Relaxed structures: Pnnm Zr2Se(010) on Fm-3m Cu(111)

2 cells of Zr2Se(010) on 18 of Cu(111), with [001] along [10-1]; the film is strained by +4.6% and +3.6% in the plane and −3.6% along its normal. The learned potential PET-MAD placed the film on the substrate, for up to three pairs of terminations. DFT then relaxed up to 6 Å on each side of the interface, with the rest of the substrate held and the rest of the film rigid, and the same atoms of each slab alone.

The interface (108 Cu, 24 Se and 48 Zr atoms), relaxed in r2SCAN+rVV10:
180
Lattice="7.5718 0 0 0 13.1148 0 0 0 40.32" pbc="T T F"
Cu 1.262 0.724 7.002
Cu 3.786 0.724 7.002
Cu 6.31 0.724 7.002
Cu 0.001 2.909 7.002
Cu 2.524 2.909 7.002
Cu 5.048 2.909 7.002
Cu 1.262 5.095 7.002
Cu 3.786 5.095 7.002
Cu 6.31 5.095 7.002
Cu 0.001 7.281 7.002
Cu 2.524 7.281 7.002
Cu 5.048 7.281 7.002
Cu 1.262 9.467 7.002
Cu 3.786 9.467 7.002
Cu 6.31 9.467 7.002
Cu 0.001 11.653 7.002
Cu 2.524 11.653 7.002
Cu 5.048 11.653 7.002
Cu 0 1.452 9.03
Cu 2.524 1.452 9.03
Cu 5.048 1.452 9.03
Cu 1.262 3.638 9.03
Cu 3.786 3.638 9.03
Cu 6.31 3.638 9.03
Cu 0 5.823 9.03
Cu 2.524 5.823 9.03
Cu 5.048 5.823 9.03
Cu 1.262 8.009 9.03
Cu 3.786 8.009 9.03
Cu 6.31 8.009 9.03
Cu 0 10.195 9.03
Cu 2.524 10.195 9.03
Cu 5.048 10.195 9.03
Cu 1.262 12.381 9.03
Cu 3.786 12.381 9.03
Cu 6.31 12.381 9.03
Cu 0.005 0.002 11.062
Cu 2.529 0.002 11.062
Cu 5.053 0.002 11.062
Cu 1.267 2.188 11.062
Cu 3.791 2.188 11.062
Cu 6.315 2.188 11.062
Cu 0.005 4.374 11.062
Cu 2.529 4.374 11.062
Cu 5.053 4.374 11.062
Cu 1.267 6.559 11.062
Cu 3.791 6.559 11.062
Cu 6.315 6.559 11.062
Cu 0.005 8.745 11.062
Cu 2.529 8.745 11.062
Cu 5.053 8.745 11.062
Cu 1.267 10.931 11.062
Cu 3.791 10.931 11.062
Cu 6.315 10.931 11.062
Cu 1.267 0.686 13.065
Cu 3.77 0.687 13.055
Cu 6.337 0.687 13.055
Cu 0.007 2.911 13.082
Cu 2.528 2.911 13.082
Cu 5.053 2.921 13.069
Cu 1.268 5.104 13.09
Cu 3.798 5.112 13.098
Cu 6.308 5.112 13.098
Cu 0.014 7.304 13.109
Cu 2.52 7.303 13.11
Cu 5.053 7.298 13.12
Cu 1.267 9.497 13.147
Cu 3.792 9.483 13.151
Cu 6.314 9.483 13.151
Cu 0.002 11.645 13.162
Cu 2.533 11.645 13.162
Cu 5.053 11.652 13.165
Cu 5.054 1.371 14.949
Cu 0.038 1.4 15.043
Cu 2.497 1.399 15.042
Cu 1.268 3.639 15.123
Cu 3.793 3.649 15.113
Cu 6.315 3.649 15.113
Cu 0.005 5.811 15.12
Cu 2.532 5.811 15.121
Cu 5.054 5.803 15.18
Cu 3.771 7.994 15.191
Cu 6.337 7.995 15.191
Cu 1.268 8.058 15.179
Cu 5.054 10.194 15.242
Cu 1.268 12.346 15.246
Cu 0.004 10.225 15.285
Cu 2.531 10.224 15.285
Cu 3.8 12.367 15.276
Cu 6.308 12.367 15.275
Cu 3.84 2.033 16.876
Cu 6.268 2.035 16.879
Cu 1.269 2.168 17.116
Cu 1.269 6.556 17.063
Cu 3.804 6.396 17.202
Cu 6.305 6.399 17.2
Cu 5.055 8.68 17.183
Cu 0.007 0.019 17.282
Cu 2.53 0.018 17.285
Cu 0.027 4.321 17.27
Cu 2.51 4.318 17.27
Cu 0.024 8.806 17.293
Cu 2.513 8.803 17.292
Cu 5.055 4.145 17.391
Cu 3.836 10.874 17.454
Cu 6.272 10.876 17.456
Cu 5.054 13.08 17.526
Cu 1.27 10.987 17.649
Zr 3.196 2.548 19.223
Zr 6.93 2.548 19.223
Se 3.18 7.517 19.302
Se 6.948 7.516 19.302
Zr 1.277 5.481 19.596
Zr 5.065 5.536 19.709
Zr 3.141 12.124 19.754
Zr 6.987 12.124 19.753
Zr 5.064 9.453 20.021
Zr 1.278 9.382 20.081
Se 5.063 0.973 20.445
Se 1.278 1.018 20.465
Se 3.16 4.289 21.257
Se 6.968 4.288 21.257
Zr 3.165 7.154 21.968
Zr 6.962 7.154 21.968
Se 3.172 10.102 22.023
Se 6.956 10.102 22.023
Zr 1.278 12.095 22.295
Zr 5.064 12.091 22.292
Zr 3.167 1.724 22.399
Zr 6.961 1.723 22.399
Zr 1.278 4.781 23.189
Zr 5.064 4.792 23.188
Zr 1.277 8.903 23.779
Zr 5.063 8.904 23.778
Zr 1.278 1.405 24.714
Zr 5.064 1.405 24.714
Zr 3.173 11.841 24.72
Zr 6.959 11.841 24.72
Se 3.172 3.483 24.786
Se 6.958 3.483 24.786
Zr 3.167 6.483 25.155
Zr 6.953 6.483 25.155
Se 3.169 9.292 25.825
Se 6.955 9.292 25.825
Zr 1.28 4.331 26.616
Zr 5.066 4.331 26.616
Se 1.28 12.477 26.699
Se 5.066 12.477 26.699
Zr 3.171 1.373 27.258
Zr 6.956 1.373 27.258
Zr 1.277 7.928 27.395
Zr 5.063 7.928 27.395
Se 3.171 5.916 27.95
Se 6.957 5.916 27.95
Zr 3.173 10.903 28.036
Zr 6.959 10.903 28.036
Se 1.277 2.724 28.805
Se 5.063 2.724 28.805
Zr 1.274 13.017 29.504
Zr 5.06 13.017 29.504
Se 1.28 9.969 29.78
Se 5.066 9.969 29.78
Zr 1.28 5.249 29.96
Zr 5.066 5.249 29.96
Zr 3.174 7.925 29.976
Zr 6.96 7.925 29.976
Zr 3.168 2.302 30.81
Zr 6.954 2.302 30.81
Zr 3.172 11.272 31.417
Zr 6.958 11.272 31.417
Zr 3.167 5.739 32.318
Zr 6.952 5.739 32.318
Zr 1.277 8.408 32.283
Zr 5.063 8.408 32.283
Se 1.275 3.615 32.397
Se 5.061 3.615 32.397
Zr 1.277 0.44 32.551
Zr 5.063 0.44 32.551
Se 1.276 10.946 33.385
Se 5.062 10.946 33.385

The strained slab of Pnnm Zr2Se(010) alone (24 Se and 48 Zr atoms), relaxed in r2SCAN+rVV10:
72
Lattice="7.5718 0 0 0 13.1148 0 0 0 28" pbc="T T F"
Se 3.173 7.521 6.825
Se 6.959 7.521 6.825
Zr 3.171 2.84 7.032
Zr 6.957 2.84 7.032
Zr 1.28 5.551 7.533
Zr 5.066 5.551 7.533
Zr 3.173 11.873 7.769
Zr 6.959 11.873 7.769
Se 1.28 0.925 7.875
Se 5.065 0.925 7.875
Zr 1.28 9.197 8.107
Zr 5.066 9.197 8.107
Se 3.173 4.366 9.093
Se 6.959 4.366 9.093
Zr 3.173 7.155 9.667
Zr 6.959 7.155 9.667
Zr 3.174 1.764 10.033
Zr 6.96 1.764 10.033
Se 3.173 10.089 9.951
Se 6.959 10.089 9.951
Zr 1.281 12.141 10.073
Zr 5.066 12.141 10.073
Zr 1.28 4.756 11.009
Zr 5.066 4.756 11.009
Zr 1.279 8.844 11.615
Zr 5.065 8.844 11.615
Zr 1.281 1.359 12.476
Zr 5.067 1.359 12.476
Se 3.175 3.438 12.547
Se 6.961 3.438 12.547
Zr 3.175 11.796 12.482
Zr 6.961 11.796 12.482
Zr 3.169 6.438 12.917
Zr 6.955 6.438 12.917
Se 3.171 9.247 13.587
Se 6.957 9.247 13.587
Zr 1.282 4.285 14.377
Zr 5.068 4.285 14.377
Se 1.282 12.431 14.461
Se 5.068 12.431 14.461
Zr 3.173 1.328 15.02
Zr 6.959 1.328 15.02
Zr 1.28 7.883 15.157
Zr 5.066 7.883 15.157
Se 3.173 5.871 15.712
Se 6.959 5.871 15.712
Zr 3.175 10.857 15.798
Zr 6.961 10.857 15.798
Se 1.28 2.679 16.566
Se 5.065 2.679 16.566
Zr 1.277 12.971 17.266
Zr 5.063 12.971 17.266
Se 1.282 9.923 17.542
Se 5.068 9.923 17.542
Zr 1.282 5.204 17.721
Zr 5.068 5.204 17.721
Zr 3.176 7.879 17.737
Zr 6.962 7.879 17.737
Zr 3.171 2.256 18.572
Zr 6.957 2.256 18.572
Zr 3.175 11.226 19.179
Zr 6.961 11.226 19.179
Zr 1.28 8.363 20.044
Zr 5.065 8.363 20.044
Zr 3.169 5.694 20.08
Zr 6.955 5.694 20.08
Se 1.277 3.57 20.159
Se 5.063 3.57 20.159
Zr 1.28 0.394 20.312
Zr 5.065 0.394 20.312
Se 1.278 10.9 21.146
Se 5.064 10.9 21.146

The interface (108 Cu, 24 Se and 48 Zr atoms), relaxed in r2SCAN+rVV10:
180
Lattice="7.5718 0 0 0 13.1148 0 0 0 40.32" pbc="T T F"
Cu 1.262 0.724 7.119
Cu 3.786 0.724 7.119
Cu 6.31 0.724 7.119
Cu 0.001 2.909 7.119
Cu 2.524 2.909 7.119
Cu 5.048 2.909 7.119
Cu 1.262 5.095 7.119
Cu 3.786 5.095 7.119
Cu 6.31 5.095 7.119
Cu 0.001 7.281 7.119
Cu 2.524 7.281 7.119
Cu 5.048 7.281 7.119
Cu 1.262 9.467 7.119
Cu 3.786 9.467 7.119
Cu 6.31 9.467 7.119
Cu 0.001 11.653 7.119
Cu 2.524 11.653 7.119
Cu 5.048 11.653 7.119
Cu 0 1.452 9.146
Cu 2.524 1.452 9.146
Cu 5.048 1.452 9.146
Cu 1.262 3.638 9.146
Cu 3.786 3.638 9.146
Cu 6.31 3.638 9.146
Cu 0 5.823 9.146
Cu 2.524 5.823 9.146
Cu 5.048 5.823 9.146
Cu 1.262 8.009 9.146
Cu 3.786 8.009 9.146
Cu 6.31 8.009 9.146
Cu 0 10.195 9.146
Cu 2.524 10.195 9.146
Cu 5.048 10.195 9.146
Cu 1.262 12.381 9.146
Cu 3.786 12.381 9.146
Cu 6.31 12.381 9.146
Cu 0.005 0.002 11.178
Cu 2.529 0.002 11.178
Cu 5.053 0.002 11.178
Cu 1.267 2.188 11.178
Cu 3.791 2.188 11.178
Cu 6.315 2.188 11.178
Cu 0.005 4.374 11.178
Cu 2.529 4.374 11.178
Cu 5.053 4.374 11.178
Cu 1.267 6.559 11.178
Cu 3.791 6.559 11.178
Cu 6.315 6.559 11.178
Cu 0.005 8.745 11.178
Cu 2.529 8.745 11.178
Cu 5.053 8.745 11.178
Cu 1.267 10.931 11.178
Cu 3.791 10.931 11.178
Cu 6.315 10.931 11.178
Cu 1.266 0.721 13.209
Cu 3.803 0.722 13.229
Cu 6.302 0.723 13.23
Cu 0.008 2.915 13.226
Cu 2.525 2.915 13.225
Cu 5.052 2.914 13.243
Cu 1.268 5.102 13.218
Cu 3.78 5.081 13.207
Cu 6.324 5.08 13.206
Cu 0.002 7.277 13.208
Cu 2.532 7.277 13.21
Cu 5.053 7.278 13.196
Cu 1.267 9.479 13.211
Cu 3.787 9.482 13.219
Cu 6.317 9.483 13.219
Cu 0.005 11.668 13.248
Cu 2.528 11.669 13.248
Cu 5.052 11.66 13.251
Cu 2.535 1.437 15.224
Cu 7.567 1.437 15.228
Cu 5.051 5.763 15.183
Cu 1.266 7.98 15.217
Cu 3.809 7.997 15.218
Cu 6.299 8 15.215
Cu 5.052 1.445 15.312
Cu 3.771 3.624 15.319
Cu 6.333 3.621 15.321
Cu 1.268 3.673 15.275
Cu 0.013 5.795 15.264
Cu 2.523 5.798 15.275
Cu 0.016 10.202 15.278
Cu 2.518 10.203 15.277
Cu 5.051 10.179 15.301
Cu 1.265 12.41 15.326
Cu 3.798 12.414 15.338
Cu 6.304 12.415 15.336
Cu 1.266 2.226 17.141
Cu 3.838 6.453 17.203
Cu 6.273 6.451 17.181
Cu 0.025 8.624 17.199
Cu 2.514 8.622 17.189
Cu 5.053 4.297 17.347
Cu 3.793 11.001 17.293
Cu 6.311 11.003 17.288
Cu 3.766 2.13 17.354
Cu 6.334 2.124 17.37
Cu 1.262 6.491 17.395
Cu 5.054 8.603 17.356
Cu 1.267 11.016 17.353
Cu 0.041 0.082 17.478
Cu 2.487 0.089 17.468
Cu 0.003 4.343 17.464
Cu 2.528 4.346 17.468
Cu 5.045 -0.001 17.69
Se 3.138 9.706 19.21
Se 6.877 9.693 19.209
Zr 3.006 6.988 19.647
Zr 7.009 6.977 19.642
Zr 1.221 1.927 19.718
Zr 5.014 1.984 19.801
Zr 3.199 12.337 19.927
Zr 6.826 12.329 19.926
Se 3.109 4.049 20.01
Se 6.912 4.051 20.006
Zr 5.008 9.396 21.113
Zr 1.223 9.457 21.087
Zr 1.225 5.274 21.615
Zr 5.01 5.324 21.607
Zr 1.224 12.842 22.33
Zr 3.112 2.358 22.4
Zr 6.909 2.359 22.4
Zr 5.011 12.824 22.373
Se 3.117 10.813 22.573
Se 6.902 10.812 22.572
Zr 3.111 7.706 22.898
Zr 6.909 7.706 22.898
Se 3.125 4.881 23.563
Se 6.896 4.881 23.562
Zr 1.224 9.855 24.335
Zr 5.009 9.855 24.335
Se 1.224 1.709 24.416
Se 5.01 1.709 24.416
Zr 3.119 12.813 24.974
Zr 6.905 12.813 24.974
Zr 1.225 6.261 25.109
Zr 5.011 6.261 25.109
Zr 3.116 3.284 25.747
Zr 6.902 3.284 25.747
Se 3.118 8.272 25.667
Se 6.904 8.272 25.667
Se 1.224 11.45 26.545
Se 5.01 11.45 26.545
Zr 1.224 1.147 27.213
Zr 5.009 1.147 27.213
Se 1.223 4.138 27.582
Se 5.009 4.138 27.582
Zr 3.119 6.219 27.651
Zr 6.905 6.219 27.651
Zr 1.224 8.904 27.651
Zr 5.01 8.904 27.651
Zr 3.119 11.934 28.514
Zr 6.904 11.934 28.514
Zr 3.116 2.788 29.136
Zr 6.902 2.788 29.136
Zr 3.119 8.57 30.032
Zr 6.905 8.57 30.032
Zr 1.227 5.85 30.095
Zr 5.013 5.85 30.095
Se 1.227 10.628 30.183
Se 5.013 10.628 30.183
Zr 1.222 0.459 30.458
Zr 5.008 0.459 30.458
Se 1.223 3.263 31.045
Se 5.009 3.263 31.045
Zr 3.119 11.501 32.015
Zr 6.905 11.501 32.015
Se 3.113 6.648 32.214
Se 6.899 6.648 32.214
Zr 1.224 8.748 32.302
Zr 5.01 8.748 32.302
Zr 3.117 2.013 32.585
Zr 6.903 2.013 32.585
Zr 1.222 4.772 33.123
Zr 5.007 4.772 33.123
Se 1.225 0.065 33.283
Se 5.011 0.065 33.283

The strained slab of Pnnm Zr2Se(010) alone (24 Se and 48 Zr atoms), relaxed in r2SCAN+rVV10:
72
Lattice="7.5718 0 0 0 13.1148 0 0 0 28" pbc="T T F"
Se 3.143 9.744 6.798
Se 6.882 9.744 6.798
Zr 2.861 7.149 7.667
Zr 7.165 7.15 7.667
Se 3.135 4.061 7.799
Se 6.891 4.061 7.8
Zr 1.227 1.868 7.915
Zr 5.012 1.906 7.896
Zr 3.172 12.307 7.966
Zr 6.854 12.308 7.967
Zr 1.227 9.513 8.742
Zr 5.012 9.333 8.771
Zr 5.013 5.462 9.406
Zr 1.227 5.222 9.454
Zr 3.108 2.383 10.289
Zr 6.917 2.383 10.288
Zr 1.227 12.79 10.26
Zr 5.013 12.783 10.292
Se 3.139 10.712 10.371
Se 6.886 10.712 10.371
Zr 3.083 7.73 10.724
Zr 6.941 7.73 10.724
Se 3.151 4.932 11.412
Se 6.875 4.932 11.412
Zr 1.226 9.886 12.201
Zr 5.012 9.886 12.201
Se 1.226 1.739 12.282
Se 5.012 1.739 12.282
Zr 3.121 12.844 12.84
Zr 6.907 12.844 12.84
Zr 1.228 6.291 12.975
Zr 5.014 6.291 12.975
Se 3.12 8.302 13.533
Se 6.906 8.302 13.533
Zr 3.118 3.315 13.613
Zr 6.904 3.315 13.613
Se 1.227 11.48 14.411
Se 5.013 11.48 14.411
Zr 1.226 1.177 15.079
Zr 5.012 1.177 15.079
Se 1.226 4.168 15.448
Se 5.012 4.168 15.448
Zr 3.121 6.249 15.518
Zr 6.907 6.249 15.518
Zr 1.226 8.934 15.517
Zr 5.012 8.934 15.517
Zr 3.121 11.965 16.381
Zr 6.907 11.965 16.381
Zr 3.118 2.819 17.002
Zr 6.904 2.819 17.002
Zr 3.121 8.6 17.898
Zr 6.907 8.6 17.898
Zr 1.23 5.88 17.962
Zr 5.016 5.88 17.962
Se 1.229 10.658 18.049
Se 5.015 10.658 18.049
Zr 1.225 0.489 18.324
Zr 5.011 0.489 18.324
Se 1.225 3.293 18.912
Se 5.011 3.293 18.912
Zr 3.122 11.531 19.882
Zr 6.908 11.531 19.882
Se 3.115 6.678 20.08
Se 6.901 6.678 20.08
Zr 1.227 8.778 20.169
Zr 5.013 8.778 20.169
Zr 3.119 2.043 20.452
Zr 6.905 2.043 20.452
Zr 1.224 4.802 20.989
Zr 5.01 4.802 20.989
Se 1.227 0.096 21.149
Se 5.013 0.096 21.149

The interface (108 Cu, 24 Se and 48 Zr atoms), relaxed in r2SCAN+rVV10:
180
Lattice="7.5718 0 0 0 13.1148 0 0 0 40.96" pbc="T T F"
Cu 1.262 0.724 6.683
Cu 3.786 0.724 6.683
Cu 6.31 0.724 6.683
Cu 0.001 2.909 6.683
Cu 2.524 2.909 6.683
Cu 5.048 2.909 6.683
Cu 1.262 5.095 6.683
Cu 3.786 5.095 6.683
Cu 6.31 5.095 6.683
Cu 0.001 7.281 6.683
Cu 2.524 7.281 6.683
Cu 5.048 7.281 6.683
Cu 1.262 9.467 6.683
Cu 3.786 9.467 6.683
Cu 6.31 9.467 6.683
Cu 0.001 11.653 6.683
Cu 2.524 11.653 6.683
Cu 5.048 11.653 6.683
Cu 0 1.452 8.71
Cu 2.524 1.452 8.71
Cu 5.048 1.452 8.71
Cu 1.262 3.638 8.71
Cu 3.786 3.638 8.71
Cu 6.31 3.638 8.71
Cu 0 5.823 8.71
Cu 2.524 5.823 8.71
Cu 5.048 5.823 8.71
Cu 1.262 8.009 8.71
Cu 3.786 8.009 8.71
Cu 6.31 8.009 8.71
Cu 0 10.195 8.71
Cu 2.524 10.195 8.71
Cu 5.048 10.195 8.71
Cu 1.262 12.381 8.71
Cu 3.786 12.381 8.71
Cu 6.31 12.381 8.71
Cu 0.005 0.002 10.743
Cu 2.529 0.002 10.743
Cu 5.053 0.002 10.743
Cu 1.267 2.188 10.743
Cu 3.791 2.188 10.743
Cu 6.315 2.188 10.743
Cu 0.005 4.374 10.743
Cu 2.529 4.374 10.743
Cu 5.053 4.374 10.743
Cu 1.267 6.559 10.743
Cu 3.791 6.559 10.743
Cu 6.315 6.559 10.743
Cu 0.005 8.745 10.743
Cu 2.529 8.745 10.743
Cu 5.053 8.745 10.743
Cu 1.267 10.931 10.743
Cu 3.791 10.931 10.743
Cu 6.315 10.931 10.743
Cu 1.267 0.735 12.732
Cu 3.791 0.729 12.746
Cu 6.315 0.728 12.745
Cu 2.548 11.605 12.732
Cu 5.055 11.619 12.745
Cu 7.565 11.605 12.732
Cu 0.007 2.946 12.786
Cu 2.527 2.946 12.787
Cu 5.053 2.936 12.797
Cu 1.267 5.104 12.835
Cu 3.789 5.118 12.82
Cu 6.318 5.117 12.821
Cu 0.013 7.276 12.833
Cu 2.521 7.276 12.828
Cu 5.056 7.277 12.805
Cu 1.269 9.445 12.836
Cu 3.785 9.439 12.8
Cu 6.326 9.44 12.804
Cu 1.277 12.297 14.628
Cu 0.015 1.506 14.742
Cu 2.519 1.504 14.745
Cu 3.811 12.318 14.722
Cu 6.31 12.316 14.717
Cu 5.055 1.463 14.773
Cu 5.056 10.147 14.829
Cu 1.266 3.658 14.942
Cu 3.787 3.673 14.871
Cu 6.32 3.673 14.875
Cu 2.518 5.82 14.947
Cu 5.055 5.809 14.909
Cu 3.795 7.922 14.88
Cu 6.313 7.928 14.897
Cu 0.006 10.157 14.919
Cu 2.538 10.157 14.914
Cu 0.016 5.822 14.953
Cu 1.269 7.973 14.987
Cu 0.073 0.025 16.512
Cu 2.49 0.027 16.526
Cu 5.074 0.043 16.703
Cu 3.779 2.194 16.842
Cu 6.339 2.196 16.849
Cu 3.835 9.198 16.84
Cu 5.055 4.376 16.937
Cu 6.276 9.222 16.858
Cu 1.271 2.194 17.029
Cu 0.019 4.442 17.026
Cu 2.515 4.436 17.011
Cu 1.282 9.284 17.067
Cu 5.047 6.968 17.165
Cu 2.554 7.1 17.191
Cu 7.55 7.12 17.191
Se 1.31 11.593 18.14
Se 5.103 11.212 18.173
Cu 3.803 5.411 18.816
Cu 6.29 5.473 18.806
Zr 3.375 0.196 18.918
Zr 6.826 0.202 18.915
Cu 1.263 5.807 18.877
Zr 3.051 9.822 19.332
Zr 7.151 9.817 19.336
Se 1.317 1.68 20.052
Se 5.102 1.802 20.167
Zr 3.131 6.904 20.871
Zr 7.081 6.893 20.894
Zr 5.105 11.939 20.933
Zr 1.317 11.995 20.918
Zr 1.346 4.253 21.052
Zr 5.093 4.336 21.107
Se 5.104 8.968 21.112
Se 1.319 8.992 21.251
Zr 3.204 1.278 22.073
Zr 7.007 1.28 22.072
Zr 3.219 10.298 22.767
Zr 6.992 10.297 22.768
Zr 3.208 4.688 23.499
Zr 7.007 4.691 23.49
Zr 1.322 7.339 23.545
Zr 5.105 7.331 23.497
Se 1.32 2.624 23.645
Se 5.106 2.629 23.672
Zr 1.322 12.706 24.012
Zr 5.107 12.706 24.012
Se 1.32 9.895 24.685
Se 5.106 9.895 24.685
Zr 3.211 1.739 25.478
Zr 6.997 1.739 25.478
Se 3.211 6.708 25.559
Se 6.997 6.708 25.559
Zr 1.32 4.697 26.117
Zr 5.106 4.697 26.117
Zr 3.213 11.259 26.252
Zr 6.999 11.259 26.252
Se 1.32 0.156 26.81
Se 5.105 0.156 26.81
Zr 1.318 8.283 26.89
Zr 5.104 8.283 26.89
Se 3.212 3.334 27.688
Se 6.998 3.334 27.688
Zr 3.211 6.145 28.356
Zr 6.997 6.145 28.356
Se 3.212 9.139 28.711
Se 6.998 9.139 28.711
Zr 3.212 0.779 28.815
Zr 6.998 0.779 28.815
Zr 1.321 11.218 28.829
Zr 5.107 11.218 28.829
Zr 1.319 3.738 29.631
Zr 5.104 3.738 29.631
Zr 1.318 7.823 30.363
Zr 5.104 7.823 30.363
Zr 3.212 10.779 31.123
Zr 6.998 10.779 31.123
Zr 1.317 0.245 31.194
Zr 5.103 0.245 31.194
Se 3.212 2.379 31.259
Se 6.998 2.379 31.259
Zr 3.211 5.424 31.49
Zr 6.997 5.424 31.49
Se 3.213 8.292 32.415
Se 6.999 8.292 32.415
Zr 1.321 3.468 32.931
Zr 5.107 3.468 32.931
Zr 1.318 6.602 33.493
Zr 5.104 6.602 33.493
Se 3.213 4.832 34.344
Se 6.999 4.832 34.344

The strained slab of Pnnm Zr2Se(010) alone (24 Se and 48 Zr atoms), relaxed in r2SCAN+rVV10:
72
Lattice="7.5718 0 0 0 13.1148 0 0 0 30.24" pbc="T T F"
Se 1.33 11.317 6.924
Se 5.116 11.309 6.924
Zr 3.229 0.003 7.785
Zr 7.003 0.004 7.785
Zr 3.221 9.949 8.358
Zr 7.012 9.948 8.358
Se 1.331 1.691 8.867
Se 5.116 1.697 8.868
Zr 1.33 11.944 9.769
Zr 5.116 11.942 9.769
Zr 3.223 6.819 10.066
Zr 7.009 6.818 10.066
Se 1.331 8.973 10.098
Se 5.116 8.974 10.096
Zr 1.331 4.177 10.183
Zr 5.116 4.18 10.184
Zr 3.224 1.216 10.909
Zr 7.009 1.216 10.909
Zr 3.224 10.272 11.687
Zr 7.01 10.272 11.687
Zr 3.223 4.612 12.477
Zr 7.009 4.612 12.477
Zr 1.33 7.313 12.474
Zr 5.116 7.313 12.474
Se 1.33 2.518 12.56
Se 5.116 2.518 12.561
Zr 1.332 12.679 12.946
Zr 5.118 12.679 12.946
Se 1.331 9.868 13.619
Se 5.117 9.868 13.619
Zr 3.222 1.712 14.412
Zr 7.008 1.712 14.412
Se 3.222 6.681 14.493
Se 7.008 6.681 14.493
Zr 1.331 4.67 15.051
Zr 5.117 4.67 15.051
Zr 3.224 11.232 15.186
Zr 7.009 11.232 15.186
Se 1.33 0.129 15.744
Se 5.116 0.129 15.744
Zr 1.328 8.256 15.824
Zr 5.114 8.256 15.824
Se 3.223 3.307 16.622
Se 7.009 3.307 16.622
Zr 3.222 6.118 17.29
Zr 7.008 6.118 17.29
Se 3.222 9.112 17.645
Se 7.008 9.112 17.645
Zr 3.223 0.752 17.749
Zr 7.009 0.752 17.749
Zr 1.332 11.191 17.763
Zr 5.118 11.191 17.763
Zr 1.329 3.711 18.565
Zr 5.115 3.711 18.565
Zr 1.329 7.796 19.298
Zr 5.115 7.796 19.298
Zr 1.327 0.218 20.128
Zr 5.113 0.218 20.128
Zr 3.223 10.752 20.058
Zr 7.008 10.752 20.058
Se 3.223 2.352 20.193
Se 7.008 2.352 20.193
Zr 3.221 5.397 20.424
Zr 7.007 5.397 20.424
Se 3.223 8.265 21.349
Se 7.009 8.265 21.349
Zr 1.331 3.441 21.866
Zr 5.117 3.441 21.866
Zr 1.329 6.575 22.427
Zr 5.115 6.575 22.427
Se 3.224 4.805 23.278
Se 7.009 4.805 23.278
